Relaxed crystal structures

Cu2MgSiSe4 (I-42m), relaxed in r2SCAN+rVV10:
{"group": "I-42m", "cell": {"a": 5.665, "c": 10.799}, "sites": [["Mg", "2a", 0, 0, 0], ["Si", "2b", 0, 0, 0.5], ["Cu", "4d", 0, 0.5, 0.25], ["Se", "8i", 0.2716, 0.2716, 0.1285]]}

CuAlSiTe4 (I-4), relaxed in r2SCAN+rVV10:
{"group": "I-4", "cell": {"a": 5.77, "c": 11.979}, "sites": [["Al", "2a", 0, 0, 0], ["Si", "2b", 0, 0, 0.5], ["Cu", "2c", 0, 0.5, 0.25], ["Te", "8g", 0.2723, 0.2449, 0.1342]]}

AgCuMgSiTe4 (I-4), relaxed in r2SCAN+rVV10:
{"group": "I-4", "cell": {"a": 6.226, "c": 11.97}, "sites": [["Mg", "2a", 0, 0, 0], ["Si", "2b", 0, 0, 0.5], ["Cu", "2c", 0, 0.5, 0.25], ["Ag", "2d", 0, 0.5, 0.75], ["Te", "8g", 0.2561, 0.2829, 0.1271]]}

BaCu2SiTe4 (P3121), relaxed in r2SCAN:
{"group": "P3_121", "cell": {"a": 6.939, "c": 17.359}, "sites": [["Ba", "3a", 0.4688, 0, "1/3"], ["Si", "3b", 0.2826, 0, "5/6"], ["Cu", "6c", 0.4402, 0.0798, 0.5803], ["Te", "6c", 0.7788, 0.1091, 0.5051], ["Te", "6c", 0.5015, 0.4716, 0.6127]]}

BaCu2SiTe2Se2 (P3121), relaxed in r2SCAN+rVV10:
{"group": "P3_121", "cell": {"a": 6.674, "c": 16.607}, "sites": [["Ba", "3a", 0.4622, 0, "1/3"], ["Si", "3b", 0.3125, 0, "5/6"], ["Cu", "6c", 0.4302, 0.0891, 0.5849], ["Te", "6c", 0.7734, 0.1007, 0.5058], ["Se", "6c", 0.5003, 0.4755, 0.6123]]}

Cu2BeSiSe4 (I-42m), relaxed in r2SCAN+rVV10:
{"group": "I-42m", "cell": {"a": 5.291, "c": 11.127}, "sites": [["Be", "2a", 0, 0, 0], ["Si", "2b", 0, 0, 0.5], ["Cu", "4d", 0, 0.5, 0.25], ["Se", "8i", 0.2466, 0.2466, 0.1189]]}

AgCuMgSiTe4 (I-4), relaxed in r2SCAN+rVV10:
{"group": "I-4", "cell": {"a": 6.264, "c": 11.811}, "sites": [["Ag", "2a", 0, 0, 0], ["Si", "2b", 0, 0, 0.5], ["Cu", "2c", 0, 0.5, 0.25], ["Mg", "2d", 0, 0.5, 0.75], ["Te", "8g", 0.253, 0.2823, 0.1251]]}

AgCuMgSiTe4 (Pc), relaxed in r2SCAN+rVV10:
{"group": "Pn", "cell": {"a": 8.485, "b": 7.617, "c": 7.18, "beta": 89.92}, "sites": [["Ag", "2a", 0.25, 0.3275, 0.985], ["Mg", "2a", 0.7382, 0.3209, 0.9773], ["Cu", "2a", -0.0058, 0.8477, -0.0326], ["Si", "2a", -0.0063, 0.1688, 0.4721], ["Te", "2a", -0.0089, 0.8674, 0.3269], ["Te", "2a", -0.0029, 0.1555, 0.8243], ["Te", "2a", 0.2436, 0.3261, 0.3672], ["Te", "2a", 0.7444, 0.3254, 0.3665]]}
